Relaxed crystal structures

VIr4Zn3 (Pmmn), relaxed in r2SCAN:
{"group": "Pmmn", "origin": 2, "cell": {"a": 5.982, "b": 4.264, "c": 8.5}, "sites": [["V", "2a", 0.25, 0.25, 0.1339], ["Zn", "2b", 0.25, 0.75, 0.8706], ["Zn", "2b", 0.25, 0.75, 0.3734], ["Zn", "2a", 0.25, 0.25, 0.6266], ["Ir", "4f", -0.0023, 0.25, 0.8813], ["Ir", "4f", 0.0027, 0.25, 0.3735]]}

VIr4Be3 (Pmmn), relaxed in r2SCAN:
{"group": "Pmmn", "origin": 2, "cell": {"a": 5.701, "b": 4.065, "c": 8.046}, "sites": [["V", "2a", 0.25, 0.25, 0.1377], ["Be", "2b", 0.25, 0.75, 0.8741], ["Be", "2b", 0.25, 0.75, 0.37], ["Be", "2a", 0.25, 0.25, 0.6225], ["Ir", "4f", 0.0049, 0.25, 0.8723], ["Ir", "4f", -0.0049, 0.25, 0.3813]]}

VRh4Cu3 (C2/m), relaxed in r2SCAN:
{"group": "C2/m", "cell": {"a": 9.212, "b": 5.267, "c": 9.153, "beta": 111.41}, "sites": [["V", "4i", 0.8731, 0, 0.1177], ["Rh", "4i", 0.3846, 0, 0.134], ["Rh", "8j", 0.1324, 0.2485, 0.1221], ["Rh", "4i", 0.1093, 0, 0.3679], ["Cu", "4i", 0.6302, 0, 0.3829], ["Cu", "8j", 0.3728, 0.2464, 0.3817]]}
